Relaxed point defects in Zn4SeS3 (P-43m)

Each is one defect in a periodic cell, named by the atoms that it adds and removes. Nearby atoms may have rearranged, and its site needn't be the most stable one. Unless it was free, the lattice is the bulk crystal's, which may come from another functional.

Cl in place of one S atom (ClS17Se6Zn24, charge -1), relaxed in r2SCAN:
48
Lattice="-5.4581 -5.4581 5.4581 -5.4581 5.4581 5.4581 -5.4581 0 -10.9161" pbc="T T T"
Se -5.533 0.062 -10.833
Zn -6.92 -1.404 -9.451
Zn -7.279 1.878 -7.371
Zn -9.633 -1.412 -6.726
Se -5.559 0.183 -5.678
S -8.075 -2.711 -5.52
S -8.331 2.721 -5.388
Se -11.09 -0.207 -5.231
Zn -9.2 -4.238 -4.241
Zn -6.761 -1.29 -4.174
Zn -4.086 1.326 -4.157
Zn -9.619 1.313 -4.069
Zn -12.713 -1.883 -3.595
S -5.457 -2.701 -2.781
S -2.753 -0.03 -2.764
S -8.067 0.097 -2.777
Cl -10.057 -2.734 -2.711
S -10.908 2.742 -2.733
Zn -12.283 1.388 -1.468
Zn -6.828 -4.053 -1.435
Zn -4.067 -1.406 -1.4
Zn -6.81 1.491 -1.421
Zn -9.559 4.135 -1.4
Zn -9.129 -1.224 -1.24
Se -10.878 -0.055 -0.068
Se -5.491 0.001 -0.024
S -8.202 2.76 -0.024
S -8.06 -2.758 0.085
Zn -12.277 -1.512 1.317
Zn -9.528 1.402 1.361
Zn -4.07 1.379 1.403
Zn -6.845 4.029 1.415
Zn -6.811 -1.371 1.467
S -10.855 -2.737 2.664
S -13.511 -0.099 2.705
S -8.182 0.047 2.717
S -5.502 -2.74 2.781
S -2.887 -0.121 2.758
S -5.483 2.693 2.784
Zn -6.934 -4.059 4.05
Zn -9.536 -1.358 3.998
Zn -4.132 4.11 4.122
Zn -6.809 1.301 4.181
S -8.32 -2.759 5.348
Se -10.917 -0.001 5.457
S -8.194 2.726 5.454
Zn -9.554 1.45 6.871
S -8.302 0.087 8.238

Cl in place of one S atom (ClS17Se6Zn24, atomic moments summing to 0.5 μB), loosely relaxed in r2SCAN:
48
Lattice="-5.4581 -5.4581 5.4581 -5.4581 5.4581 5.4581 -5.4581 0 -10.9161" pbc="T T T"
Se -5.505 0.041 -10.865
Zn -7.111 1.633 -7.111
Se -5.539 0.161 -5.637
S -8.105 -2.698 -5.497
S -8.27 2.745 -5.412
Se -11.045 -0.151 -5.299
Zn -9.245 -4.219 -4.229
Zn -6.769 -1.314 -4.145
Zn -9.586 1.351 -4.072
S -5.448 -2.701 -2.774
S -2.749 -0.018 -2.759
S -8.1 0.068 -2.777
Cl -10.36 -2.724 -2.732
S -10.903 2.748 -2.736
Zn -6.798 -4.047 -1.414
Zn -4.059 -1.402 -1.399
Zn -12.282 1.413 -1.441
Zn -6.821 1.464 -1.411
Zn -9.539 4.114 -1.396
Zn -9.202 -1.235 -1.254
S -8.096 -2.754 0.05
Se -10.889 -0.026 -0.043
Se -5.482 -0.003 -0.021
S -8.201 2.747 -0.021
Zn -9.539 -4.094 1.34
Zn -12.277 -1.454 1.365
Zn -6.813 -1.385 1.443
Zn -1.433 -1.406 1.427
Zn -9.51 1.399 1.386
Zn -4.101 1.39 1.405
Zn -6.856 4.039 1.403
S -10.871 -2.726 2.694
S -2.834 -0.068 2.724
S -13.547 -0.046 2.731
S -8.178 0.015 2.721
S -5.477 -2.745 2.761
S -5.479 2.714 2.77
Zn -6.9 -4.073 4.04
Zn -9.514 -1.377 4.033
Zn -4.137 -1.41 4.134
Zn -6.831 1.332 4.125
Zn -4.117 4.085 4.1
S -8.262 -2.776 5.408
Se -10.902 -0.01 5.467
S -8.183 2.724 5.452
Zn -9.526 1.428 6.864
Zn -7.118 -1.628 7.093
S -8.257 0.054 8.249

Cl in place of one S atom (ClS35Se12Zn48, charge +1), relaxed in r2SCAN:
96
Lattice="5.4581 10.9161 5.4581 5.4581 5.4581 -10.9161 -5.4581 10.9161 -5.4581" pbc="T T T"
S 2.732 10.912 -13.64
Zn 1.388 14.949 -12.332
Se -0.004 10.919 -10.913
S 2.724 13.643 -10.923
Se 0.02 16.375 -10.918
S 2.749 19.09 -10.899
Zn 3.911 9.644 -9.652
Zn 1.388 12.329 -9.519
Zn 6.863 12.331 -9.506
Zn -1.409 14.969 -9.525
Zn 4.05 14.98 -9.53
Zn 1.398 17.781 -9.49
Zn 4.081 20.449 -9.5
Cl 5.466 8.191 -8.186
S -2.727 10.919 -8.184
S 2.717 10.925 -8.17
S -0.001 13.659 -8.194
S 5.454 13.652 -8.198
S 2.729 16.377 -8.191
S 0.001 19.106 -8.177
S 5.458 19.101 -8.183
S 2.728 21.833 -8.188
S 5.449 24.555 -8.191
Zn 1.362 9.516 -6.861
Zn -1.383 12.311 -6.88
Zn 4.062 12.345 -6.864
Zn 1.398 14.983 -6.861
Zn 6.85 14.976 -6.865
Zn 4.049 17.778 -6.857
Zn 1.399 20.443 -6.85
Zn 6.838 20.439 -6.867
Zn 4.05 23.227 -6.856
Zn 3.902 6.717 -6.723
Zn 7.015 9.652 -6.722
Se 0 5.465 -5.457
Se 5.444 10.92 -5.461
S 2.724 13.645 -5.465
S 8.18 13.644 -5.463
S -2.706 13.663 -5.466
Se 0.012 16.382 -5.456
Se 5.444 16.366 -5.466
Se 10.899 16.383 -5.453
S 2.725 19.107 -5.46
S 8.17 19.08 -5.464
S 2.718 8.21 -5.449
Se -0.003 10.924 -5.449
Zn -3.9 12.183 -4.185
Zn -1.388 9.497 -4.07
Zn 1.414 12.313 -4.052
Zn -1.354 14.977 -4.056
Zn 4.047 14.972 -4.062
Zn 9.513 14.951 -4.066
Zn 1.412 17.778 -4.05
Zn 6.809 17.771 -4.059
Zn 4.046 20.433 -4.067
Zn 1.393 6.85 -4.041
Zn 4.069 9.519 -4.032
Zn 6.864 12.321 -4.045
S 8.168 16.367 -2.754
S -0.001 2.735 -2.736
S 2.736 5.458 -2.726
S 0.002 8.186 -2.724
S -2.706 10.908 -2.706
S 2.736 10.916 -2.724
S 0.019 13.648 -2.724
S 5.452 13.644 -2.733
S -2.7 16.389 -2.738
S 2.731 16.376 -2.729
S 0.003 19.111 -2.734
S 5.441 19.106 -2.725
Zn 1.396 4.051 -1.423
Zn -1.402 6.859 -1.407
Zn 4.062 6.857 -1.39
Zn 1.401 9.519 -1.399
Zn -1.359 12.322 -1.392
Zn 4.062 12.317 -1.389
Zn 1.411 14.988 -1.391
Zn 6.835 14.962 -1.397
Zn -1.368 17.794 -1.386
Zn 4.042 17.772 -1.394
Zn 1.393 20.435 -1.411
Se 0.019 5.458 -0.001
S 2.727 8.185 0.002
Se 0.011 10.916 0.007
Se 5.462 10.922 0.005
S 2.728 13.646 0.001
S 8.182 13.646 -0.004
Se 0.012 16.382 0.01
S 2.718 19.113 -0.002
Zn 4.06 9.52 1.391
Zn 1.41 12.32 1.409
Zn 6.865 12.314 1.406
Zn 4.053 14.977 1.388
Zn 1.413 17.776 1.411
S 2.732 10.914 2.731
Zn 4.059 12.321 4.029

Cl in place of one S atom (ClS17Se6Zn24, atomic moments summing to 0.5 μB), relaxed in HSE06:
48
Lattice="-5.4581 -5.4581 5.4581 -5.4581 5.4581 5.4581 -5.4581 0 -10.9161" pbc="T T T"
Se -5.508 0.04 -10.86
Zn -7.116 1.643 -7.113
Zn -9.591 -1.408 -6.773
Se -5.543 0.172 -5.643
S -8.095 -2.701 -5.5
S -8.276 2.755 -5.416
Se -11.044 -0.148 -5.291
Zn -9.249 -4.213 -4.22
Zn -6.769 -1.308 -4.147
Zn -9.579 1.349 -4.073
S -5.442 -2.698 -2.783
S -2.746 -0.015 -2.761
S -8.094 0.069 -2.776
Cl -10.363 -2.723 -2.722
S -13.706 0.047 -2.666
S -10.895 2.747 -2.748
Zn -6.797 -4.043 -1.429
Zn -4.055 -1.399 -1.405
Zn -12.265 1.416 -1.449
Zn -6.822 1.47 -1.407
Zn -9.548 4.113 -1.4
Zn -9.204 -1.234 -1.259
S -8.094 -2.756 0.039
Se -10.896 -0.027 -0.041
Se -5.485 -0.002 -0.018
S -8.203 2.761 -0.02
Zn -9.536 -4.095 1.332
Zn -12.275 -1.467 1.371
Zn -6.826 -1.389 1.446
Zn -1.439 -1.414 1.435
Zn -9.511 1.4 1.377
Zn -4.097 1.385 1.401
Zn -6.854 4.035 1.411
S -10.865 -2.74 2.697
S -13.549 -0.058 2.728
S -2.833 -0.069 2.73
S -8.18 0.019 2.73
S -5.473 -2.736 2.762
S -5.483 2.692 2.769
Zn -6.894 -4.068 4.036
Zn -9.514 -1.382 4.033
Zn -6.838 1.335 4.142
Zn -4.126 4.081 4.089
S -8.26 -2.776 5.406
Se -10.907 -0.002 5.465
S -8.197 2.73 5.459
Zn -9.531 1.426 6.869
Zn -7.113 -1.644 7.098

Cl in place of one S atom (ClS17Se6Zn24, charge -1), loosely relaxed in HSE06:
48
Lattice="-5.4581 -5.4581 5.4581 -5.4581 5.4581 5.4581 -5.4581 0 -10.9161" pbc="T T T"
Zn -6.921 -1.408 -9.447
Zn -7.278 1.881 -7.372
Zn -9.627 -1.412 -6.717
Se -5.572 0.218 -5.695
S -8.071 -2.712 -5.514
S -8.326 2.718 -5.39
Se -11.11 -0.212 -5.224
Zn -9.204 -4.248 -4.241
Zn -6.753 -1.279 -4.188
Zn -4.081 1.317 -4.158
Zn -9.617 1.309 -4.077
Zn -12.704 -1.864 -3.605
S -5.461 -2.701 -2.795
S -2.743 -0.038 -2.76
S -8.063 0.096 -2.781
Cl -10.056 -2.742 -2.708
S -10.898 2.742 -2.744
Zn -12.284 1.4 -1.481
Zn -6.817 -4.051 -1.434
Zn -4.066 -1.411 -1.409
Zn -6.8 1.49 -1.42
Zn -9.571 4.135 -1.391
Zn -9.136 -1.222 -1.241
Se -10.891 -0.035 -0.064
Se -5.486 -0.001 -0.018
S -8.201 2.756 -0.032
S -8.064 -2.761 0.08
Se -0.081 0.054 0.079
Zn -12.287 -1.511 1.319
Zn -9.521 1.403 1.365
Zn -4.071 1.382 1.404
Zn -6.847 4.013 1.418
Zn -6.815 -1.379 1.472
S -10.856 -2.744 2.652
S -13.517 -0.104 2.721
S -8.18 0.038 2.729
S -5.498 -2.739 2.791
S -2.885 -0.12 2.761
S -5.48 2.69 2.787
Zn -9.541 -1.366 3.997
Zn -6.933 -4.06 4.055
Zn -4.129 4.105 4.12
Zn -6.809 1.306 4.184
S -8.317 -2.753 5.352
Se -10.916 -0.003 5.468
S -8.194 2.733 5.451
Zn -9.556 1.459 6.868
S -8.309 0.089 8.238
